Relaxed structures: TaH

In TaH, every Ta atom was replaced by V or Nb. Each began in the structure of TaH, and the atoms and the lattice relaxed within its symmetry.

TaH (Cccm), relaxed in r2SCAN (VASP):
{"group": "Cccm", "cell": {"a": 3.502, "b": 4.812, "c": 4.854}, "sites": [["H", "4a", 0, 0, 0.25], ["Ta", "4f", 0.25, 0.25, 0.5]]}

TaH (Cccm), relaxed in PBEsol (VASP):
{"group": "Cccm", "cell": {"a": 3.455, "b": 4.797, "c": 4.852}, "sites": [["H", "4a", 0, 0, 0.25], ["Ta", "4f", 0.25, 0.25, 0.5]]}

TaH (Cccm), relaxed in LDA (GPAW):
{"group": "Cccm", "cell": {"a": 3.428, "b": 4.757, "c": 4.82}, "sites": [["H", "4a", 0, 0, 0.25], ["Ta", "4f", 0.25, 0.25, 0.5]]}

TaH (Cccm), relaxed in r2SCAN-L (VASP):
{"group": "Cccm", "cell": {"a": 3.509, "b": 4.821, "c": 4.859}, "sites": [["H", "4a", 0, 0, 0.25], ["Ta", "4f", 0.25, 0.25, 0.5]]}

VH (Cccm), relaxed in r2SCAN (VASP):
{"group": "Cccm", "cell": {"a": 3.178, "b": 4.419, "c": 4.487}, "sites": [["H", "4a", 0, 0, 0.25], ["V", "4f", 0.25, 0.25, 0.5]]}

VH (Cccm), relaxed in PBEsol (VASP):
{"group": "Cccm", "cell": {"a": 3.131, "b": 4.409, "c": 4.468}, "sites": [["H", "4a", 0, 0, 0.25], ["V", "4f", 0.25, 0.25, 0.5]]}

VH (Cccm), relaxed in LDA (GPAW):
{"group": "Cccm", "cell": {"a": 3.103, "b": 4.369, "c": 4.44}, "sites": [["H", "4a", 0, 0, 0.25], ["V", "4f", 0.25, 0.25, 0.5]]}

VH (Cccm), relaxed in r2SCAN-L (VASP):
{"group": "Cccm", "cell": {"a": 3.189, "b": 4.431, "c": 4.487}, "sites": [["H", "4a", 0, 0, 0.25], ["V", "4f", 0.25, 0.25, 0.5]]}

NbH (Cccm), relaxed in r2SCAN (VASP):
{"group": "Cccm", "cell": {"a": 3.502, "b": 4.837, "c": 4.897}, "sites": [["H", "4a", 0, 0, 0.25], ["Nb", "4f", 0.25, 0.25, 0.5]]}

NbH (Cccm), relaxed in PBEsol (VASP):
{"group": "Cccm", "cell": {"a": 3.447, "b": 4.816, "c": 4.875}, "sites": [["H", "4a", 0, 0, 0.25], ["Nb", "4f", 0.25, 0.25, 0.5]]}

NbH (Cccm), relaxed in LDA (GPAW):
{"group": "Cccm", "cell": {"a": 3.418, "b": 4.775, "c": 4.845}, "sites": [["H", "4a", 0, 0, 0.25], ["Nb", "4f", 0.25, 0.25, 0.5]]}

NbH (Cccm), relaxed in r2SCAN-L (VASP):
{"group": "Cccm", "cell": {"a": 3.507, "b": 4.843, "c": 4.901}, "sites": [["H", "4a", 0, 0, 0.25], ["Nb", "4f", 0.25, 0.25, 0.5]]}

VH (Cccm), held on the lattice of TaH, relaxed in r2SCAN (VASP):
{"group": "Cccm", "cell": {"a": 3.501, "b": 4.812, "c": 4.855}, "sites": [["H", "4a", 0, 0, 0.25], ["V", "4f", 0.25, 0.25, 0.5]]}

VH (Cccm), held on the lattice of TaH, relaxed in PBEsol (VASP):
{"group": "Cccm", "cell": {"a": 3.455, "b": 4.797, "c": 4.852}, "sites": [["H", "4a", 0, 0, 0.25], ["V", "4f", 0.25, 0.25, 0.5]]}

VH (Cccm), held on the lattice of TaH, relaxed in LDA (GPAW):
{"group": "Cccm", "cell": {"a": 3.428, "b": 4.758, "c": 4.819}, "sites": [["H", "4a", 0, 0, 0.25], ["V", "4f", 0.25, 0.25, 0.5]]}

VH (Cccm), held on the lattice of TaH, relaxed in r2SCAN-L (VASP):
{"group": "Cccm", "cell": {"a": 3.51, "b": 4.82, "c": 4.858}, "sites": [["H", "4a", 0, 0, 0.25], ["V", "4f", 0.25, 0.25, 0.5]]}
